Relaxed structures from a DFT study of H2 adsorbed on bare monoclinic ZrO2(-111)

They can include metastable forms and reference structures, such as a clean host or a free molecule. Learned potentials proposed many of the starting structures, and made any amorphous part.

A slab (H2O72Zr36), relaxed in r2SCAN+rVV10 with the first 36 atoms held:
110
Lattice="11.9703 0 0 -4.9808 11.1149 0 0 0 26" pbc="T T F"
O 8.003 3.232 5
O 2.352 6.937 5
O -3.298 10.642 5
O 10.682 0.442 5.446
O 5.032 4.147 5.446
O -0.619 7.852 5.446
O 4.436 0.532 5.537
O -1.214 4.237 5.537
O 5.106 7.942 5.537
O 8.232 0.659 5.926
Zr 9.528 2.347 5.899
O 2.582 4.364 5.926
Zr 3.877 6.052 5.899
O -3.069 8.069 5.926
Zr -1.773 9.757 5.899
O 1.8 2.027 6.142
O 8.12 5.732 6.142
O 2.47 9.437 6.142
Zr 3.832 2.599 6.155
Zr -1.819 6.304 6.155
Zr 4.501 10.009 6.155
Zr 6.307 0.128 6.431
Zr 0.589 0.353 6.428
Zr 0.657 3.833 6.431
Zr 6.909 4.058 6.428
Zr 6.976 7.538 6.431
Zr 1.258 7.763 6.428
O 5.876 2.143 6.948
O 0.226 5.848 6.948
O 6.546 9.553 6.948
O -0.562 2.257 7.149
O 5.758 5.962 7.149
O 0.108 9.667 7.149
O 8.593 3.098 7.498
O 2.943 6.803 7.498
O -2.708 10.508 7.498
O 3.775 2.953 8.138
O -1.876 6.659 8.138
O 4.445 10.364 8.139
O 6.693 0.216 8.511
O 1.042 3.92 8.51
O 7.362 7.625 8.511
O 0.241 0.302 8.738
O 6.56 4.006 8.737
O 0.91 7.713 8.738
Zr 5.542 2.068 9.049
Zr -0.109 5.773 9.049
Zr 6.211 9.478 9.049
O 4.251 0.472 9.208
O -1.399 4.177 9.206
O 4.921 7.882 9.206
Zr -0.278 2.289 9.289
Zr 6.042 5.995 9.289
Zr 0.391 9.702 9.296
Zr 8.617 3.607 9.519
Zr 2.966 7.314 9.517
Zr -2.682 11.017 9.52
O 9.738 1.721 9.602
O 4.088 5.426 9.601
O -1.563 9.13 9.602
Zr 8.449 0.126 9.758
Zr 2.798 3.832 9.756
Zr -2.852 7.535 9.757
O 1.779 1.89 10.071
O 8.098 5.595 10.069
O 2.448 9.302 10.07
O 7.296 1.977 10.299
O 1.646 5.685 10.294
O -4.003 9.389 10.298
O 4.566 2.946 10.667
O -1.086 6.649 10.667
O 5.236 10.354 10.669
O -0.258 2.792 11.311
O 6.063 6.497 11.311
O 0.407 10.2 11.32
O 8.9 3.639 11.659
O 3.251 7.346 11.657
O -2.396 11.051 11.666
O 8.114 0.05 11.858
O 2.461 3.759 11.853
O -3.19 7.457 11.856
Zr 1.431 1.84 12.375
Zr 7.683 2.063 12.379
Zr 7.752 5.543 12.38
Zr 2.032 5.77 12.376
Zr 2.103 9.247 12.375
Zr -3.613 9.473 12.377
Zr 4.508 3.304 12.649
O 0.223 0.163 12.672
O 6.541 3.868 12.668
Zr -1.142 7.001 12.65
O 0.891 7.572 12.668
Zr 5.18 10.706 12.652
O 5.756 1.533 12.894
Zr -1.188 3.549 12.91
O 0.107 5.236 12.88
Zr 5.133 7.255 12.909
O 6.43 8.942 12.88
Zr -0.514 10.96 12.933
O 9.552 1.66 13.275
O 3.902 5.366 13.273
O -1.745 9.056 13.271
O 3.304 1.767 13.355
O -2.342 5.454 13.363
O 3.982 9.159 13.36
O 0.337 2.664 13.807
O 6.657 6.369 13.808
O 1.022 10.068 13.81
H 3.67 0.311 15.371
H -0.918 10.796 15.479

A slab (H2O72Zr36), relaxed in r2SCAN+rVV10 with the first 36 atoms held:
110
Lattice="11.9703 0 0 -4.9808 11.1149 0 0 0 26" pbc="T T F"
O 8.003 3.232 5
O 2.352 6.937 5
O -3.298 10.642 5
O 10.682 0.442 5.446
O 5.032 4.147 5.446
O -0.619 7.852 5.446
O 4.436 0.532 5.537
O -1.214 4.237 5.537
O 5.106 7.942 5.537
O 8.232 0.659 5.926
Zr 9.528 2.347 5.899
O 2.582 4.364 5.926
Zr 3.877 6.052 5.899
O -3.069 8.069 5.926
Zr -1.773 9.757 5.899
O 1.8 2.027 6.142
O 8.12 5.732 6.142
O 2.47 9.437 6.142
Zr 3.832 2.599 6.155
Zr -1.819 6.304 6.155
Zr 4.501 10.009 6.155
Zr 6.307 0.128 6.431
Zr 0.589 0.353 6.428
Zr 0.657 3.833 6.431
Zr 6.909 4.058 6.428
Zr 6.976 7.538 6.431
Zr 1.258 7.763 6.428
O 5.876 2.143 6.948
O 0.226 5.848 6.948
O 6.546 9.553 6.948
O -0.562 2.257 7.149
O 5.758 5.962 7.149
O 0.108 9.667 7.149
O 8.593 3.098 7.498
O 2.943 6.803 7.498
O -2.708 10.508 7.498
O 3.773 2.955 8.139
O -1.877 6.657 8.137
O 4.443 10.361 8.139
O 6.693 0.213 8.511
O 1.043 3.92 8.512
O 7.36 7.625 8.51
O 0.241 0.302 8.737
O 6.56 4.006 8.737
O 0.911 7.711 8.737
Zr 5.54 2.068 9.049
Zr 6.209 9.477 9.05
Zr -0.107 5.772 9.051
O 4.253 0.472 9.21
O -1.397 4.176 9.215
O 4.919 7.882 9.213
Zr -0.278 2.288 9.29
Zr 6.042 5.994 9.288
Zr 0.391 9.698 9.29
Zr 8.617 3.606 9.517
Zr 2.964 7.308 9.521
Zr -2.684 11.019 9.518
O 9.736 1.719 9.595
O 4.089 5.425 9.602
O -1.564 9.133 9.597
Zr 8.448 0.124 9.759
Zr 2.796 3.833 9.763
Zr -2.853 7.537 9.754
O 1.781 1.893 10.072
O 8.101 5.595 10.068
O 2.448 9.297 10.074
O 7.296 1.977 10.297
O 1.646 5.683 10.305
O -4.005 9.389 10.297
O 4.564 2.946 10.668
O -1.086 6.662 10.659
O 5.238 10.358 10.67
O -0.266 2.762 11.315
O 6.07 6.498 11.309
O 0.408 10.191 11.316
O 8.901 3.638 11.657
O 3.242 7.339 11.669
O -2.403 11.052 11.658
O 8.111 0.045 11.859
O 2.459 3.756 11.867
O -3.187 7.46 11.856
Zr 1.43 1.839 12.386
Zr 7.684 2.06 12.377
Zr 7.753 5.542 12.38
Zr 2.035 5.768 12.4
Zr 2.098 9.245 12.384
Zr -3.616 9.476 12.378
Zr 4.514 3.295 12.65
Zr -1.147 6.999 12.641
O 0.224 0.163 12.691
O 6.547 3.865 12.673
O 0.887 7.567 12.69
Zr 5.178 10.705 12.654
O 0.082 5.228 12.813
O 5.758 1.528 12.876
Zr -1.194 3.546 12.903
Zr 5.139 7.253 12.903
O 6.427 8.942 12.873
Zr -0.521 10.957 12.912
O 9.549 1.656 13.276
O 3.941 5.354 13.253
O -1.751 9.073 13.273
O 3.31 1.748 13.365
O -2.345 5.457 13.368
O 3.979 9.157 13.362
O 0.34 2.683 13.81
O 6.663 6.373 13.807
O 1.006 10.075 13.811
H 1.455 5.665 14.93
H 2.203 5.662 14.987
